Relaxed surfaces of Nb2TiMoAs4 (Pm)

Miller indices refer to the conventional cell with roughly a = 6.2 Å, b = 3.5 Å, c = 6.4 Å, beta = 90.2°. A slab's termination, or an adsorbate's site, needn't be the most stable one. Unless it was free, the lattice is the bulk crystal's, which may come from another functional.

A (10-1) slab (12 As, 3 Mo, 6 Nb and 3 Ti atoms), relaxed in r2SCAN with the first 8 atoms held:
24
Lattice="3.4813 0 0 0 8.9348 0 0 0 27.0175" pbc="T T F"
As 1.741 1.105 11.863
As 1.741 6.318 12.475
Nb 1.741 3.741 12.691
Ti 0 8.271 12.655
Nb 0 5.53 14.327
Mo 1.741 1.028 14.376
As 0 2.969 14.533
As 0 8.23 15.154
As 1.741 5.521 7.412
As 1.741 1.65 7.929
Ti 0 3.681 8.21
Nb 1.741 7.994 8.307
Nb 0 0.871 9.792
Mo 1.741 5.291 9.935
As 0 7.251 10.084
As 0 3.537 10.686
As 1.741 5.8 16.323
As 1.741 2.028 16.891
Ti 0 4.015 17.102
Nb 1.741 8.427 17.239
Nb 0 1.265 18.687
Mo 1.741 5.604 18.788
As 0 7.611 19.148
As 0 3.866 19.63

A (101) slab (12 As, 3 Mo, 6 Nb and 3 Ti atoms), relaxed in r2SCAN with the first 10 atoms held:
24
Lattice="3.4813 0 0 0 8.9549 0 0 0 27.1403" pbc="T T F"
As 0 0.942 10.824
As 1.741 3.315 11.853
As 1.741 7.149 12.571
Nb 0 5.131 12.72
Mo 1.741 0.701 12.757
Nb 1.741 3.42 14.437
Ti 0 7.864 14.373
As 0 1.404 14.521
As 0 5.227 15.287
As 1.741 7.6 16.317
As 1.741 7.82 7.441
As 1.741 2.86 7.969
Nb 0 0.771 8.282
Mo 1.741 5.358 8.396
Ti 0 3.547 9.84
Nb 1.741 8.08 10.012
As 0 6.02 10.063
As 1.741 2.493 16.985
Nb 0 0.476 17.154
Mo 1.741 4.997 17.303
Ti 0 3.221 18.7
Nb 1.741 7.849 18.867
As 0 5.745 19.09
As 0 0.753 19.733

A (011) slab (16 As, 4 Mo, 8 Nb and 4 Ti atoms), relaxed in r2SCAN with the first 12 atoms held:
32
Lattice="6.1871 0 0 -0.0145 7.3382 0 0 0 25.982" pbc="T T F"
Nb 0.038 0.262 11.269
Ti 3.055 3.913 11.26
Mo 3.13 0.964 11.648
Nb 6.157 4.641 11.652
As 1.261 2.443 12.445
As 1.888 6.145 12.463
As 4.89 0.767 13.519
As 4.275 4.44 13.521
Ti 3.055 2.261 14.324
Nb 0.024 5.949 14.334
Nb 6.157 2.989 14.717
Mo 3.116 6.651 14.713
As 4.32 0.449 7.364
As 4.837 4.043 7.365
Ti 3.206 5.616 8.293
Nb 6.08 1.947 8.394
Nb 6.046 6.338 8.688
Mo 3.226 2.654 8.775
As 1.283 4.168 9.225
As 1.901 0.502 9.259
As 4.258 6.117 10.522
As 4.926 2.447 10.581
As 1.253 0.795 15.441
As 1.905 4.476 15.428
As 4.907 6.431 16.698
As 4.301 2.733 16.755
Ti 2.968 0.548 17.306
Nb 0.108 4.255 17.293
Mo 3.008 5.01 17.53
Nb 0.159 1.31 17.654
As 1.924 2.858 18.578
As 1.281 6.434 18.576

A (210) slab (20 As, 5 Mo, 10 Nb and 5 Ti atoms), relaxed in r2SCAN with the first 16 atoms held:
40
Lattice="6.4599 0 0 0.0139 9.3144 0 0 0 25.7162" pbc="T T F"
Nb 1.236 1.274 11.153
Mo 2.04 5.931 11.153
As 2.751 3.46 11.313
As 0.531 8.05 11.389
As 5.986 5.165 12.015
As 3.71 0.458 12.071
Nb 5.272 2.614 12.265
Ti 4.452 7.278 12.257
Nb 1.236 3.876 13.465
Mo 2.04 8.533 13.465
As 2.751 6.062 13.626
As 0.517 1.338 13.701
As 5.986 7.767 14.327
As 3.71 3.061 14.383
Ti 4.438 0.566 14.569
Nb 5.272 5.217 14.577
As 3.816 4.5 7.335
As 5.81 9.146 7.289
Ti 4.51 2.11 7.803
Nb 5.199 6.713 7.814
As 2.604 0.96 8.789
As 0.692 5.544 8.784
Mo 2.128 3.461 8.947
Nb 1.16 8.127 8.928
As 6.052 2.595 9.689
As 3.676 7.189 9.74
Nb 5.242 0.007 9.906
Ti 4.44 4.662 9.878
Mo 2.005 1.826 15.818
Nb 1.251 6.491 15.829
As 0.431 3.901 16.024
As 2.827 8.632 15.953
As 5.877 1.042 16.784
Ti 4.264 3.1 16.839
Nb 5.397 7.762 16.811
As 3.881 5.63 16.942
Mo 1.957 4.416 17.819
Nb 1.265 9.066 17.863
As 2.506 2.049 18.391
As 0.766 6.631 18.45
